Relaxed surfaces of NiMg4Cu4O9 (Imm2)

Miller indices refer to the conventional cell with roughly a = 27.6 Å, b = 4.1 Å, c = 3.1 Å. A slab's termination, or an adsorbate's site, needn't be the most stable one. Unless it was free, the lattice is the bulk crystal's, which may come from another functional.

A (010) slab with OH added as an adsorbate (32 Cu, 1 H, 32 Mg, 8 Ni and 73 O atoms, net moment 1 μB), relaxed in r2SCAN with the first 72 atoms held:
146
Lattice="6.186 0 0 0 27.7042 0 0 0 20.4107" pbc="T T F"
O 1.688 13.852 5.775
O 4.781 13.852 5.775
Ni 0.226 0 5.932
Ni 3.319 0 5.932
O 1.838 1.352 5.917
O 4.931 1.352 5.917
Mg 1.768 6.173 5.934
Mg 4.861 6.173 5.934
O 0.122 7.595 5.878
O 3.215 7.595 5.878
Cu 2.321 9.232 5.945
Cu 5.414 9.232 5.945
O 1.605 10.965 5.914
O 4.698 10.965 5.914
Mg 0.081 12.364 5.883
Mg 3.174 12.364 5.883
Mg 0.081 15.34 5.883
Mg 3.174 15.34 5.883
O 1.605 16.74 5.914
O 4.698 16.74 5.914
Cu 2.321 18.472 5.945
Cu 5.414 18.472 5.945
O 0.122 20.109 5.878
O 3.215 20.109 5.878
Mg 1.768 21.531 5.934
Mg 4.861 21.531 5.934
O 1.838 26.353 5.917
O 4.931 26.353 5.917
Cu 2.63 3.034 5.974
Cu 5.723 3.034 5.974
O 0.268 4.757 5.959
O 3.361 4.757 5.959
O 0.268 22.947 5.959
O 3.361 22.947 5.959
Cu 2.63 24.67 5.974
Cu 5.723 24.67 5.974
Cu 0.554 4.687 7.938
Cu 3.647 4.687 7.938
Mg 0.324 7.704 7.935
Mg 3.417 7.704 7.935
Cu 1.314 10.886 7.891
Cu 4.407 10.886 7.891
O 0.23 12.472 7.896
O 3.323 12.472 7.896
Ni 1.718 13.852 7.864
Ni 4.811 13.852 7.864
O 0.23 15.233 7.896
O 3.323 15.233 7.896
Cu 1.314 16.818 7.891
Cu 4.407 16.818 7.891
Mg 0.324 20 7.935
Mg 3.417 20 7.935
Cu 0.554 23.017 7.938
Cu 3.647 23.017 7.938
O 0.139 0 7.981
O 3.232 0 7.981
Mg 1.575 1.463 7.966
Mg 4.668 1.463 7.966
O 3.035 2.878 8.004
O 6.128 2.878 8.004
O 1.687 6.234 7.957
O 4.78 6.234 7.957
O 1.957 9.094 7.976
O 5.05 9.094 7.976
O 1.957 18.61 7.976
O 5.05 18.61 7.976
O 1.687 21.47 7.957
O 4.78 21.47 7.957
O 3.035 24.826 8.004
O 6.128 24.826 8.004
Mg 1.575 26.241 7.966
Mg 4.668 26.241 7.966
O 4.517 10.918 9.824
O 1.455 10.971 9.817
O 1.454 16.738 9.81
O 4.522 16.787 9.812
O 0.432 4.749 9.943
O 3.523 4.75 9.943
Mg 6.081 12.205 9.945
Mg 6.078 15.508 9.935
O 0.429 22.954 9.944
O 3.52 22.953 9.944
Ni 0.165 -0.001 10.037
Ni 3.258 -0.001 10.037
O 1.768 1.379 10.005
O 4.861 1.379 10.005
Cu 2.858 2.961 10.005
Cu 5.952 2.961 10.005
Mg 1.897 6.143 9.977
Mg 4.992 6.137 9.978
O 0.168 7.615 9.963
O 3.257 7.622 9.963
Cu 5.192 9.145 9.988
Cu 2.106 9.172 9.986
Mg 3.046 12.235 9.999
O 4.816 13.85 9.965
Mg 3.049 15.488 9.993
Cu 2.104 18.535 9.985
Cu 5.19 18.551 9.994
O 0.164 20.086 9.967
O 3.257 20.083 9.964
Mg 1.892 21.557 9.98
Mg 4.987 21.561 9.979
Cu 2.856 24.741 10.005
Cu 5.95 24.741 10.005
O 1.768 26.325 10.004
O 4.861 26.324 10.005
O 1.513 13.853 10.805
Mg 1.622 1.484 12.017
Mg 4.715 1.484 12.017
O 0.053 2.888 11.985
O 3.146 2.886 11.985
Cu 0.805 4.609 11.974
Cu 3.898 4.606 11.974
O 1.718 6.236 12.037
O 4.809 6.232 12.035
Mg 0.289 7.656 11.984
Mg 3.377 7.654 11.982
O 5.008 9.048 11.986
O 1.92 9.067 11.978
O 6.066 11.996 12.042
Ni 6.046 13.86 12.005
O 2.997 15.699 12.046
O 6.076 15.715 12.008
O 1.912 18.639 11.978
O 5.003 18.639 11.995
Mg 0.283 20.039 11.987
Mg 3.376 20.039 11.986
O 1.71 21.466 12.039
O 4.803 21.467 12.037
Cu 0.797 23.091 11.975
Cu 3.889 23.091 11.975
O 0.051 24.815 11.984
O 3.143 24.815 11.984
Mg 1.62 26.215 12.017
Mg 4.713 26.215 12.017
O 0.134 0 12.127
O 3.227 -0.001 12.127
Cu 1.355 10.841 12.108
Cu 4.434 10.813 12.114
O 2.99 12.01 12.074
Ni 2.934 13.861 12.134
Cu 1.369 16.859 12.104
Cu 4.47 16.852 12.168
O 4.517 13.87 13.141
H 4.544 12.982 13.524

A (010) slab (32 Cu, 32 Mg, 8 Ni and 72 O atoms), relaxed in r2SCAN with the first 72 atoms held:
144
Lattice="6.186 0 0 0 27.7042 0 0 0 20.4107" pbc="T T F"
O 1.688 13.852 5.775
O 4.781 13.852 5.775
Ni 0.226 0 5.932
Ni 3.319 0 5.932
O 1.838 1.352 5.917
O 4.931 1.352 5.917
Mg 1.768 6.173 5.934
Mg 4.861 6.173 5.934
O 0.122 7.595 5.878
O 3.215 7.595 5.878
Cu 2.321 9.232 5.945
Cu 5.414 9.232 5.945
O 1.605 10.965 5.914
O 4.698 10.965 5.914
Mg 0.081 12.364 5.883
Mg 3.174 12.364 5.883
Mg 0.081 15.34 5.883
Mg 3.174 15.34 5.883
O 1.605 16.74 5.914
O 4.698 16.74 5.914
Cu 2.321 18.472 5.945
Cu 5.414 18.472 5.945
O 0.122 20.109 5.878
O 3.215 20.109 5.878
Mg 1.768 21.531 5.934
Mg 4.861 21.531 5.934
O 1.838 26.353 5.917
O 4.931 26.353 5.917
Cu 2.63 3.034 5.974
Cu 5.723 3.034 5.974
O 0.268 4.757 5.959
O 3.361 4.757 5.959
O 0.268 22.947 5.959
O 3.361 22.947 5.959
Cu 2.63 24.67 5.974
Cu 5.723 24.67 5.974
Cu 0.554 4.687 7.938
Cu 3.647 4.687 7.938
Mg 0.324 7.704 7.935
Mg 3.417 7.704 7.935
Cu 1.314 10.886 7.891
Cu 4.407 10.886 7.891
O 0.23 12.472 7.896
O 3.323 12.472 7.896
Ni 1.718 13.852 7.864
Ni 4.811 13.852 7.864
O 0.23 15.233 7.896
O 3.323 15.233 7.896
Cu 1.314 16.818 7.891
Cu 4.407 16.818 7.891
Mg 0.324 20 7.935
Mg 3.417 20 7.935
Cu 0.554 23.017 7.938
Cu 3.647 23.017 7.938
O 0.139 0 7.981
O 3.232 0 7.981
Mg 1.575 1.463 7.966
Mg 4.668 1.463 7.966
O 3.035 2.878 8.004
O 6.128 2.878 8.004
O 1.687 6.234 7.957
O 4.78 6.234 7.957
O 1.957 9.094 7.976
O 5.05 9.094 7.976
O 1.957 18.61 7.976
O 5.05 18.61 7.976
O 1.687 21.47 7.957
O 4.78 21.47 7.957
O 3.035 24.826 8.004
O 6.128 24.826 8.004
Mg 1.575 26.241 7.966
Mg 4.668 26.241 7.966
O 0.411 4.757 9.948
O 3.504 4.757 9.948
O 1.493 10.977 9.893
O 4.587 10.979 9.893
Mg 0.035 12.39 9.936
Mg 3.128 12.391 9.937
O 1.693 13.852 9.92
O 4.786 13.853 9.919
Mg 0.035 15.316 9.936
Mg 3.128 15.316 9.937
O 1.495 16.727 9.894
O 4.588 16.728 9.894
O 0.412 22.948 9.947
O 3.505 22.948 9.947
Ni 0.164 0 10.038
Ni 3.257 0 10.038
O 1.768 1.38 10.005
O 4.861 1.38 10.005
Cu 2.854 2.964 10.005
Cu 5.946 2.964 10.005
Mg 1.871 6.148 9.983
Mg 4.964 6.149 9.983
O 0.137 7.622 9.961
O 3.229 7.622 9.962
Cu 2.097 9.168 9.987
Cu 5.187 9.168 9.983
Cu 2.099 18.536 9.984
Cu 5.192 18.537 9.985
O 0.139 20.084 9.962
O 3.232 20.083 9.961
Mg 1.872 21.556 9.982
Mg 4.965 21.556 9.982
Cu 2.854 24.741 10.005
Cu 5.947 24.741 10.005
O 1.768 26.325 10.005
O 4.861 26.325 10.005
Cu 1.095 10.821 11.923
Cu 4.191 10.822 11.923
Cu 1.098 16.885 11.924
Cu 4.188 16.887 11.925
Mg 1.619 1.49 12.018
Mg 4.712 1.49 12.018
O 0.05 2.891 11.985
O 3.143 2.891 11.984
Cu 0.777 4.623 11.977
Cu 3.87 4.623 11.977
O 1.665 6.261 12.041
O 4.758 6.261 12.041
Mg 0.219 7.685 11.984
Mg 3.31 7.683 11.986
O 1.805 9.093 11.964
O 4.9 9.094 11.96
O 0.299 12.501 11.982
O 3.392 12.503 11.983
Ni 1.778 13.852 11.969
Ni 4.874 13.854 11.97
O 0.3 15.204 11.985
O 3.391 15.205 11.984
O 1.814 18.61 11.962
O 4.905 18.612 11.962
Mg 0.221 20.024 11.985
Mg 3.314 20.024 11.984
O 1.669 21.445 12.041
O 4.762 21.445 12.04
Cu 0.781 23.083 11.977
Cu 3.873 23.084 11.977
O 0.051 24.814 11.985
O 3.144 24.814 11.985
Mg 1.62 26.217 12.018
Mg 4.713 26.217 12.018
O 0.134 0 12.127
O 3.227 0.001 12.127

A (010) slab (32 Cu, 32 Mg, 8 Ni and 72 O atoms), relaxed in HSE06+D4 with the first 72 atoms held:
144
Lattice="6.186 0 0 0 27.7042 0 0 0 20.4107" pbc="T T F"
O 1.688 13.852 5.775
O 4.781 13.852 5.775
Ni 0.226 0 5.932
Ni 3.319 0 5.932
O 1.838 1.352 5.917
O 4.931 1.352 5.917
Mg 1.768 6.173 5.934
Mg 4.861 6.173 5.934
O 0.122 7.595 5.878
O 3.215 7.595 5.878
Cu 2.321 9.232 5.945
Cu 5.414 9.232 5.945
O 1.605 10.965 5.914
O 4.698 10.965 5.914
Mg 0.081 12.364 5.883
Mg 3.174 12.364 5.883
Mg 0.081 15.34 5.883
Mg 3.174 15.34 5.883
O 1.605 16.74 5.914
O 4.698 16.74 5.914
Cu 2.321 18.472 5.945
Cu 5.414 18.472 5.945
O 0.122 20.109 5.878
O 3.215 20.109 5.878
Mg 1.768 21.531 5.934
Mg 4.861 21.531 5.934
O 1.838 26.353 5.917
O 4.931 26.353 5.917
Cu 2.63 3.034 5.974
Cu 5.723 3.034 5.974
O 0.268 4.757 5.959
O 3.361 4.757 5.959
O 0.268 22.947 5.959
O 3.361 22.947 5.959
Cu 2.63 24.67 5.974
Cu 5.723 24.67 5.974
Cu 0.554 4.687 7.938
Cu 3.647 4.687 7.938
Mg 0.324 7.704 7.935
Mg 3.417 7.704 7.935
Cu 1.314 10.886 7.891
Cu 4.407 10.886 7.891
O 0.23 12.472 7.896
O 3.323 12.472 7.896
Ni 1.718 13.852 7.864
Ni 4.811 13.852 7.864
O 0.23 15.233 7.896
O 3.323 15.233 7.896
Cu 1.314 16.818 7.891
Cu 4.407 16.818 7.891
Mg 0.324 20 7.935
Mg 3.417 20 7.935
Cu 0.554 23.017 7.938
Cu 3.647 23.017 7.938
O 0.139 0 7.981
O 3.232 0 7.981
Mg 1.575 1.463 7.966
Mg 4.668 1.463 7.966
O 3.035 2.878 8.004
O 6.128 2.878 8.004
O 1.687 6.234 7.957
O 4.78 6.234 7.957
O 1.957 9.094 7.976
O 5.05 9.094 7.976
O 1.957 18.61 7.976
O 5.05 18.61 7.976
O 1.687 21.47 7.957
O 4.78 21.47 7.957
O 3.035 24.826 8.004
O 6.128 24.826 8.004
Mg 1.575 26.241 7.966
Mg 4.668 26.241 7.966
O 1.504 10.98 9.907
O 4.597 10.98 9.907
Mg 0.037 12.403 9.929
Mg 3.13 12.403 9.929
O 1.686 13.852 9.93
O 4.779 13.852 9.93
Mg 0.037 15.302 9.929
Mg 3.13 15.302 9.929
O 1.504 16.725 9.907
O 4.597 16.725 9.907
Ni 0.124 0 10.026
Ni 3.217 0 10.026
O 1.718 1.407 9.998
O 4.811 1.407 9.998
Cu 2.844 2.963 10.003
Cu 5.937 2.963 10.003
O 0.401 4.765 9.965
O 3.494 4.765 9.965
Mg 1.876 6.164 9.969
Mg 4.969 6.164 9.969
O 0.176 7.62 9.957
O 3.269 7.62 9.957
Cu 2.121 9.164 9.978
Cu 5.214 9.164 9.978
Cu 2.121 18.54 9.978
Cu 5.214 18.54 9.978
O 0.176 20.084 9.957
O 3.269 20.084 9.957
Mg 1.876 21.54 9.969
Mg 4.969 21.54 9.969
O 0.401 22.939 9.965
O 3.494 22.939 9.965
Cu 2.844 24.741 10.003
Cu 5.937 24.741 10.003
O 1.718 26.298 9.998
O 4.811 26.298 9.998
Cu 0.761 4.634 11.941
Cu 3.854 4.634 11.941
Cu 1.131 10.825 11.885
Cu 4.224 10.825 11.885
Cu 1.131 16.88 11.885
Cu 4.224 16.88 11.885
Cu 0.761 23.07 11.941
Cu 3.854 23.07 11.941
Mg 1.581 1.483 11.999
Mg 4.674 1.483 11.999
O 0.01 2.912 11.984
O 3.103 2.912 11.984
O 1.702 6.246 12.036
O 4.795 6.246 12.036
Mg 0.264 7.683 11.964
Mg 3.357 7.683 11.964
O 1.859 9.103 11.959
O 4.952 9.103 11.959
O 0.248 12.452 11.981
O 3.341 12.452 11.981
Ni 1.731 13.852 11.96
Ni 4.824 13.852 11.96
O 0.248 15.252 11.981
O 3.341 15.252 11.981
O 1.859 18.601 11.959
O 4.952 18.601 11.959
Mg 0.264 20.022 11.964
Mg 3.357 20.022 11.964
O 1.702 21.459 12.036
O 4.795 21.459 12.036
O 0.01 24.792 11.984
O 3.103 24.792 11.984
Mg 1.581 26.221 11.999
Mg 4.674 26.221 11.999
O 0.093 0 12.12
O 3.186 0 12.12

A (010) slab with OH added as an adsorbate (32 Cu, 1 H, 32 Mg, 8 Ni and 73 O atoms, net moment 3 μB), relaxed in HSE06+D4 with the first 72 atoms held:
146
Lattice="6.186 0 0 0 27.7042 0 0 0 20.4107" pbc="T T F"
O 1.688 13.852 5.775
O 4.781 13.852 5.775
Ni 0.226 0 5.932
Ni 3.319 0 5.932
O 1.838 1.352 5.917
O 4.931 1.352 5.917
Mg 1.768 6.173 5.934
Mg 4.861 6.173 5.934
O 0.122 7.595 5.878
O 3.215 7.595 5.878
Cu 2.321 9.232 5.945
Cu 5.414 9.232 5.945
O 1.605 10.965 5.914
O 4.698 10.965 5.914
Mg 0.081 12.364 5.883
Mg 3.174 12.364 5.883
Mg 0.081 15.34 5.883
Mg 3.174 15.34 5.883
O 1.605 16.74 5.914
O 4.698 16.74 5.914
Cu 2.321 18.472 5.945
Cu 5.414 18.472 5.945
O 0.122 20.109 5.878
O 3.215 20.109 5.878
Mg 1.768 21.531 5.934
Mg 4.861 21.531 5.934
O 1.838 26.353 5.917
O 4.931 26.353 5.917
Cu 2.63 3.034 5.974
Cu 5.723 3.034 5.974
O 0.268 4.757 5.959
O 3.361 4.757 5.959
O 0.268 22.947 5.959
O 3.361 22.947 5.959
Cu 2.63 24.67 5.974
Cu 5.723 24.67 5.974
Cu 0.554 4.687 7.938
Cu 3.647 4.687 7.938
Mg 0.324 7.704 7.935
Mg 3.417 7.704 7.935
Cu 1.314 10.886 7.891
Cu 4.407 10.886 7.891
O 0.23 12.472 7.896
O 3.323 12.472 7.896
Ni 1.718 13.852 7.864
Ni 4.811 13.852 7.864
O 0.23 15.233 7.896
O 3.323 15.233 7.896
Cu 1.314 16.818 7.891
Cu 4.407 16.818 7.891
Mg 0.324 20 7.935
Mg 3.417 20 7.935
Cu 0.554 23.017 7.938
Cu 3.647 23.017 7.938
O 0.139 0 7.981
O 3.232 0 7.981
Mg 1.575 1.463 7.966
Mg 4.668 1.463 7.966
O 3.035 2.878 8.004
O 6.128 2.878 8.004
O 1.687 6.234 7.957
O 4.78 6.234 7.957
O 1.957 9.094 7.976
O 5.05 9.094 7.976
O 1.957 18.61 7.976
O 5.05 18.61 7.976
O 1.687 21.47 7.957
O 4.78 21.47 7.957
O 3.035 24.826 8.004
O 6.128 24.826 8.004
Mg 1.575 26.241 7.966
Mg 4.668 26.241 7.966
O 4.535 16.763 9.805
O 1.563 11.029 9.85
O 4.641 10.989 9.914
Mg 0.031 12.337 9.939
Mg 3.162 12.359 9.861
O 4.757 13.903 9.898
Mg 6.117 15.393 9.917
O 1.479 16.701 9.943
O 1.717 1.4 9.996
O 4.807 1.396 9.996
Cu 2.838 2.962 10
Cu 5.929 2.955 9.998
O 0.401 4.752 9.958
O 3.497 4.759 9.96
Mg 1.876 6.168 9.965
Mg 4.974 6.152 9.965
O 0.176 7.607 9.965
O 3.255 7.637 9.96
Cu 2.108 9.22 10.04
Cu 5.229 9.155 9.987
Mg 3.094 15.345 9.985
Cu 2.149 18.524 9.976
Cu 5.198 18.535 9.983
O 0.184 20.075 9.961
O 3.279 20.077 9.959
Mg 1.887 21.538 9.967
Mg 4.984 21.543 9.964
O 0.41 22.936 9.965
O 3.501 22.936 9.964
Cu 2.848 24.739 10.001
Cu 5.941 24.739 10.002
O 1.717 26.292 9.997
O 4.81 26.291 9.997
Ni 0.122 27.7 10.026
Ni 3.215 27.701 10.025
O 1.683 13.787 10.192
Cu 0.771 4.592 11.932
Cu 3.844 4.626 11.942
Cu 4.303 10.843 11.889
O 3.562 12.624 11.894
Ni 4.778 14.069 11.912
Cu 1.046 16.959 11.869
Cu 0.779 23.072 11.939
Cu 3.872 23.077 11.936
Mg 1.574 1.474 11.997
Mg 4.666 1.478 11.997
O 0 2.884 11.98
O 3.092 2.904 11.982
O 1.716 6.18 12.028
O 4.812 6.224 12.036
Mg 0.269 7.646 11.974
Mg 3.379 7.632 11.963
O 1.877 8.937 12.026
O 4.927 9.098 11.956
O 6.121 12.822 11.957
Ni 1.733 13.082 11.981
O 3.38 15.264 12.011
O 5.939 15.606 11.998
O 1.916 18.586 11.961
O 5.006 18.616 11.989
Mg 0.279 20.045 11.963
Mg 3.388 20.028 11.966
O 1.723 21.457 12.036
O 4.814 21.467 12.031
O 0.012 24.784 11.984
O 3.105 24.789 11.983
Mg 1.582 26.218 11.999
Mg 4.676 26.22 11.999
Cu 4.35 16.861 12.079
O 0.09 27.69 12.12
O 3.183 27.697 12.121
Cu 1.801 10.517 12.847
O 1.707 12.21 13.623
H 0.789 12.332 13.892
